Relaxed point defects in ZnSiN2 (Pna21)

Each is one defect in a periodic cell, named by the atoms that it adds and removes. Nearby atoms may have rearranged, and its site needn't be the most stable one. Unless it was free, the lattice is the bulk crystal's, which may come from another functional.

One N vacancy (N31Si16Zn16, charge -2, atomic moments summing to 0.5 μB), loosely relaxed in r2SCAN+rVV10:
63
Lattice="-5.2247 -6.2407 5.0139 5.2247 -6.2407 5.0139 -5.2247 6.2407 5.0139" pbc="T T T"
N 0.536 -2.179 2.036
N -2.065 -0.943 2.042
Si -0.395 -0.769 2.516
N -2.942 -2.48 4.232
N -0.278 -0.623 4.249
N 2.017 -5.299 4.52
N -3.178 0.939 4.518
N -3.182 -5.271 4.568
N -0.601 -4.064 4.56
Si 0.342 -5.489 4.991
Si -4.855 -5.449 5.024
Si 2.967 -3.916 4.995
Si -2.284 -3.848 5.043
Zn 0.431 -2.354 5.02
Zn -2.189 -0.781 5.026
Si -4.847 0.751 5.008
Si -2.229 2.325 5.007
Zn -4.781 3.883 5.01
Zn -4.872 -2.33 5.184
N 0.24 -5.605 6.734
N 2.84 -3.782 6.717
N -4.93 0.553 6.722
N -2.336 2.516 6.738
N -4.968 -5.606 6.755
N -2.444 -3.599 6.771
N 0.546 -8.407 7.024
N -2.087 -7.172 7.027
N -1.935 -0.869 7.026
N 0.58 -2.173 7.052
N -7.219 -0.989 7.051
Zn -5.623 -3.703 7.427
Si -5.296 -1.112 7.449
Si -3.012 -8.572 7.511
Si 2.209 -8.583 7.521
Si -0.411 -7.017 7.498
Zn 2.139 -5.463 7.507
Zn -3.078 -5.395 7.509
Zn -0.513 -3.861 7.511
Si -0.309 -0.754 7.527
Zn -3.066 0.762 7.499
Zn -5.658 2.264 7.521
Si -3.087 -2.093 7.595
N -2.914 -8.747 9.241
N -0.315 -6.841 9.206
N -8.129 -2.525 9.246
N -5.521 -0.651 9.247
N -2.848 -2.477 9.317
N -0.258 -0.624 9.267
N -0.604 -10.35 9.497
N -3.158 -5.284 9.545
N -5.795 -4.106 9.578
N -0.551 -4.074 9.552
Si -4.824 -5.462 10.035
Si -2.215 -3.895 10.043
Zn -4.785 -2.365 9.979
Zn -7.38 -0.783 9.974
Zn -2.165 -0.748 10.036
Zn -2.146 -7.034 10.067
N -4.846 -5.607 11.774
N -2.316 -3.742 11.779
Si -2.96 -8.592 12.519
Zn -5.658 -3.902 12.509
Zn -2.939 -5.518 12.551

One N vacancy (N31Si16Zn16, charge +2, atomic moments summing to 0.5 μB), relaxed in r2SCAN+rVV10:
63
Lattice="-5.2247 -6.2407 5.0139 5.2247 -6.2407 5.0139 -5.2247 6.2407 5.0139" pbc="T T T"
N 0.567 -2.179 2.023
N -2.044 -0.942 2.029
Si -0.373 -0.795 2.51
N -2.899 -2.494 4.239
N -0.289 -0.617 4.239
N -3.169 -5.295 4.53
N 2.056 -5.288 4.542
N -0.563 -4.069 4.537
N -3.17 0.951 4.534
Zn -4.81 -2.374 4.791
Si -4.834 -5.47 5.015
Si 0.396 -5.441 5.026
Si -2.232 -3.902 4.994
Si 2.99 -3.891 5.013
Zn 0.438 -2.336 5.006
Zn -2.172 -0.766 4.99
Si -4.836 0.781 4.994
Si -2.24 2.347 5.022
Zn -4.794 3.899 5.012
N -4.916 -5.636 6.747
N -2.354 -3.74 6.737
N -4.913 0.603 6.737
N 0.288 -5.615 6.751
N 2.908 -3.725 6.752
N -2.318 2.501 6.752
N 0.563 -8.41 7.044
N -2.053 -7.187 7.044
N 0.552 -2.176 7.04
N -7.298 -0.951 7.027
N -2.047 -0.921 7.03
Si -2.991 -8.583 7.524
Si 2.24 -8.572 7.507
Si -0.388 -7.015 7.508
Zn -3.045 -5.478 7.531
Zn 2.165 -5.478 7.519
Zn -0.407 -3.904 7.526
Si -0.36 -0.769 7.526
Zn -3.038 0.795 7.535
Zn -5.654 2.379 7.525
Zn -5.785 -4.077 7.568
Si -2.816 -2.342 7.574
Si -5.733 -0.607 7.58
N -2.9 -8.741 9.257
N -0.294 -6.86 9.255
N -8.128 -2.497 9.26
N -2.904 -2.494 9.267
N -5.517 -0.614 9.263
N -0.294 -0.615 9.254
N -5.781 -4.059 9.546
N -0.563 -4.071 9.549
N -0.555 -10.309 9.568
N -3.173 -5.29 9.551
Zn -2.19 -7.015 10
Si -4.837 -5.467 10.025
Si -2.226 -3.918 10.039
Zn -4.803 -2.35 10.024
Zn -7.43 -0.782 10.049
Zn -2.166 -0.752 10.041
N -4.934 -5.619 11.757
N -2.31 -3.737 11.765
Zn -3.087 -5.422 12.535
Zn -5.669 -3.903 12.513
Si -3.012 -8.587 12.551

One N vacancy (N31Si16Zn16, atomic moments summing to 0.5 μB), loosely relaxed in r2SCAN+rVV10:
63
Lattice="-5.2247 -6.2407 5.0139 5.2247 -6.2407 5.0139 -5.2247 6.2407 5.0139" pbc="T T T"
N 0.551 -2.184 2.028
N -2.059 -0.951 2.043
Si -0.386 -0.783 2.509
N -0.284 -0.614 4.239
N -2.952 -2.485 4.264
N 2.029 -5.298 4.528
N -3.167 0.951 4.52
N -3.178 -5.284 4.551
N -0.591 -4.072 4.558
Si -4.848 -5.468 5.012
Si 0.361 -5.474 5.011
Si -2.267 -3.872 5.035
Si 2.97 -3.91 4.999
Zn 0.433 -2.346 5.005
Zn -2.176 -0.769 5
Si -4.833 0.769 5.003
Si -2.225 2.345 4.992
Zn -4.788 3.89 5.006
Zn -4.867 -2.38 5.088
N -4.945 -5.623 6.745
N 0.26 -5.615 6.749
N 2.87 -3.759 6.73
N -4.909 0.576 6.731
N -2.312 2.515 6.727
N -2.41 -3.649 6.769
N 0.553 -8.411 7.046
N -2.066 -7.174 7.042
N 0.571 -2.165 7.036
N -7.227 -0.979 7.048
N -1.997 -0.889 7.022
Zn -5.666 -3.841 7.431
Si -2.997 -8.577 7.509
Si 2.216 -8.583 7.535
Si -0.396 -7.022 7.523
Zn 2.157 -5.469 7.508
Zn -3.06 -5.431 7.516
Zn -0.473 -3.873 7.515
Si -5.486 -0.884 7.503
Si -0.342 -0.758 7.514
Zn -3.036 0.793 7.51
Zn -5.66 2.31 7.528
Si -3.006 -2.195 7.587
N -2.907 -8.746 9.243
N -8.131 -2.504 9.245
N -0.287 -6.872 9.258
N -2.89 -2.49 9.3
N -5.514 -0.649 9.251
N -0.282 -0.624 9.251
N -0.589 -10.34 9.523
N -3.159 -5.291 9.548
N -5.774 -4.059 9.505
N -0.558 -4.076 9.553
Zn -2.171 -7.026 10.038
Si -4.828 -5.454 10.013
Si -2.221 -3.904 10.046
Zn -4.786 -2.351 10.044
Zn -7.401 -0.779 10.008
Zn -2.17 -0.758 10.042
N -4.893 -5.607 11.751
N -2.317 -3.742 11.782
Si -2.983 -8.588 12.526
Zn -2.999 -5.488 12.541
Zn -5.656 -3.901 12.519

One N vacancy (N79Si40Zn40, charge +1), relaxed in r2SCAN+rVV10:
159
Lattice="0 12.4814 0 5.2247 6.2407 -10.0277 -10.4494 6.2407 -5.0139" pbc="T T T"
N -4.927 13.096 -13.305
N -2.358 14.994 -13.311
N -4.913 19.32 -13.314
N -2.32 21.229 -13.311
N -2.05 11.537 -13.017
N -2.065 17.785 -13.022
N -4.661 22.788 -13.019
Si -2.989 10.144 -12.537
Si -5.605 11.691 -12.531
Si -0.379 11.704 -12.536
Zn -3.041 13.246 -12.535
Zn -5.71 14.755 -12.524
Zn -0.435 14.828 -12.538
Si -2.986 16.399 -12.533
Si -0.377 17.944 -12.534
Si -5.602 17.957 -12.531
Zn -3.034 19.518 -12.532
Zn -5.655 21.07 -12.539
Zn -0.433 21.071 -12.54
N -2.9 9.977 -10.804
N 2.324 9.979 -10.797
N -5.515 11.863 -10.8
N -0.292 11.868 -10.803
N -2.924 16.224 -10.812
N 2.321 16.217 -10.798
N -5.501 18.088 -10.811
N -0.295 18.106 -10.801
N -0.556 8.416 -10.508
N -3.175 13.428 -10.512
N 2.049 13.43 -10.505
N -5.779 14.664 -10.525
N -0.569 14.659 -10.511
N -3.168 19.671 -10.509
N 2.055 19.67 -10.503
N -5.782 20.885 -10.512
Si -2.225 8.584 -10.027
Si 2.988 8.582 -10.028
Zn -4.781 10.134 -10.031
Zn 0.43 10.142 -10.036
Zn -7.403 11.701 -10.029
Zn -2.175 11.702 -10.033
Zn 3.036 11.712 -10.044
Si -4.839 13.257 -10.029
Si 0.377 13.265 -10.029
Si -7.46 14.822 -10.026
Si -2.236 14.816 -10.03
Si 2.993 14.82 -10.026
Zn -4.793 16.374 -10.008
Zn 0.435 16.38 -10.029
Zn -7.408 17.943 -10.026
Zn 3.046 17.942 -10.028
Zn -2.174 17.953 -10.025
Si -4.833 19.504 -10.027
Si 0.38 19.505 -10.027
Si -7.453 21.056 -10.026
N 0.293 6.857 -8.292
N -7.545 8.745 -8.291
N -2.318 8.746 -8.294
N 2.914 8.746 -8.288
N -4.938 13.102 -8.299
N 0.294 13.099 -8.294
N -7.541 14.987 -8.297
N -2.325 14.986 -8.3
N 2.912 14.982 -8.291
N -4.932 19.34 -8.298
N 3.176 5.29 -7.997
N -4.66 10.31 -8.002
N 0.57 10.308 -8.003
N -7.275 11.532 -7.998
N -2.047 11.536 -8.002
N 3.196 11.517 -8.007
N -4.662 16.55 -7.999
N 0.564 16.545 -7.998
N -7.272 17.774 -8.004
N -2.049 17.776 -8.002
Zn -3.045 7.02 -7.522
Zn 2.165 7.002 -7.52
Zn -5.656 8.588 -7.527
Zn -0.435 8.582 -7.517
Si -8.218 10.144 -7.523
Si -2.989 10.144 -7.521
Si 2.229 10.139 -7.512
Si -5.603 11.701 -7.523
Si -0.378 11.701 -7.52
Zn -8.265 13.259 -7.53
Zn -3.049 13.258 -7.524
Zn 2.17 13.266 -7.524
Zn -5.658 14.826 -7.52
Zn -0.436 14.824 -7.519
Si -8.217 16.384 -7.521
Si -2.99 16.384 -7.52
Si 2.233 16.379 -7.517
Si -5.604 17.944 -7.521
Si -0.379 17.938 -7.518
Zn -8.269 19.494 -7.53
N -0.287 5.621 -5.783
N -8.137 9.985 -5.775
N -2.901 9.98 -5.787
N 2.324 9.979 -5.784
N -5.513 11.868 -5.789
N -0.288 11.861 -5.786
N -8.127 16.221 -5.788
N -2.9 16.222 -5.787
N 2.326 16.214 -5.782
N -5.515 18.11 -5.79
N -8.398 7.188 -5.495
N -3.177 7.19 -5.492
N 2.053 7.188 -5.49
N -5.793 8.422 -5.488
N -0.562 8.413 -5.488
N -8.394 13.432 -5.498
N -3.174 13.431 -5.493
N 2.055 13.422 -5.494
N -5.784 14.659 -5.495
N -0.561 14.653 -5.49
Zn -10.018 10.133 -5.052
Zn 0.435 3.892 -5.015
Zn -2.175 5.469 -5.017
Si -10.062 7.017 -5.014
Si -4.847 7.026 -5.014
Si 0.379 7.02 -5.01
Si -7.461 8.58 -5.021
Si -2.234 8.582 -5.012
Zn -4.785 10.144 -5.021
Zn 0.43 10.135 -5.012
Zn -7.391 11.718 -5.032
Zn -2.176 11.708 -5.018
Si -10.06 13.265 -5.024
Si -4.843 13.266 -5.014
Si 0.38 13.26 -5.014
Si -7.452 14.826 -5.017
Si -2.232 14.822 -5.013
Zn -10.013 16.381 -5.023
Zn -4.787 16.383 -5.021
Zn -7.397 17.943 -5.021
N -4.942 6.867 -3.279
N 0.294 6.856 -3.273
N -2.323 8.746 -3.278
N -4.938 13.1 -3.279
N 0.292 13.099 -3.277
N -2.322 14.986 -3.276
N -4.661 4.072 -2.988
N 0.559 4.064 -2.977
N -2.05 5.299 -2.98
N -4.67 10.308 -2.986
N 0.562 10.308 -2.984
N -2.053 11.535 -2.984
Zn -0.439 2.341 -2.516
Si -2.993 3.905 -2.506
Si -0.38 5.458 -2.508
Zn -3.052 7.023 -2.511
Zn -0.438 8.587 -2.512
Si -2.994 10.142 -2.505
Si -0.382 11.701 -2.507
Zn -3.048 13.258 -2.511
N -0.286 5.616 -0.759
N -0.294 11.872 -0.771
N -0.552 2.187 -0.456
N -0.559 8.41 -0.475
